Computed properties of Rb2KCrI6 (P-3m1)

This crystal was derived from Rb2LiCrI6 (P-3m1; itself a constructed crystal) by replacing Li by K.

How was it computed?
VASP relaxed the cell in HSE06, with PBE PAW potentials (K_sv, Cr_pv, Rb_sv, I_GW), a 520 eV cutoff, Gaussian smearing of 0.02 eV, 25% exact exchange screened at 0.2 1/Å, and energies, forces and stresses corrected to twice the k-points along each axis by r2SCAN's change. A copy was also relaxed with r2SCAN (VASP).

Computing times, on virtual CPUs of a shared Intel Xeon server
Method | k-points | One run
HSE06 (VASP) | 2×2×2 | not given
r2SCAN (VASP) | 4×4×4 | not given
r2SCAN0 (VASP) | 2×2×2 | not given
PBEsol+DMFT (w2dynamics) | 6×6×4 | 13 min on 8 CPUs
One run is the wall time to compute the 10-atom cell from scratch, at fixed geometry with those k-points, plus any analysis of its bands, orbitals and charges, which differs between methods. Semilocal runs correct the energies, forces and stresses of HSE06 (VASP) for a coarse k-mesh, and a single run's time leaves them out. DMFT's k-points and times are for primitive cells, which can have fewer atoms, and one run covers its bands and all the iterations of its loop.

Spin-orbit coupling is left out of the properties listed below, though the crystal holds I. The formation energy's elemental references include the I2 molecule. The HSE06 k-mesh is coarse, which can put its gap about 0.1 eV off. The spins were started parallel, and another order may lie lower.

Where are the atoms?
The crystal is trigonal (P-3m1). Its primitive cell in POSCAR format:
Rb2KCrI6
1.0
-4.1088 -7.1166 0
8.2175 0 0
0 0 8.5987
K Cr Rb I
1 1 2 6
Direct
0 0 0
0 0 0.5
0.3333 0.6667 0.3655
0.6667 0.3333 0.6345
0.1581 0.8419 0.6871
0.8419 0.1581 0.3129
0.1581 0.3161 0.6871
0.8419 0.6839 0.3129
0.6839 0.8419 0.6871
0.3161 0.1581 0.3129

What does the calculation predict?
Property | Method and value
Band gap (eV) | HSE06 gives 2.09, r2SCAN gives 1.36
Formation energy (eV/atom) | HSE06 gives −1.304, r2SCAN gives −1.402
Spin moment per atom (μB) | HSE06 gives 0.30, r2SCAN gives 0.30
Volume per atom (Å³) | HSE06 gives 50.29, r2SCAN gives 48.79

In HSE06 the valence edge is mainly I p; the conduction edge is mainly Cr d and I p. r2SCAN0 typically makes a semiconductor's gap 0.7 eV too wide. The hybrid r2SCAN0 in the program VASP disagrees on the band gap, giving 2.86 eV. Dynamical mean-field theory (PBEsol+DMFT in w2dynamics; U = 5.7 eV and J = 0.7 eV on Cr d; a static U of 3 eV on I p) describes the paramagnet at 600 K. Such results depend on U and J, and a gap is typically 0.6 eV off. The paramagnet is an insulator, whose states are 17% Cr d just below the gap and 45% just above. It has a gap of about 1.6 eV and unscreened d moments of up to 3.4 μB.

What is known of its stability?
At 0 K, the machine-learned potential SevenNet-l3i5 finds a vibration that is very soft or unstable.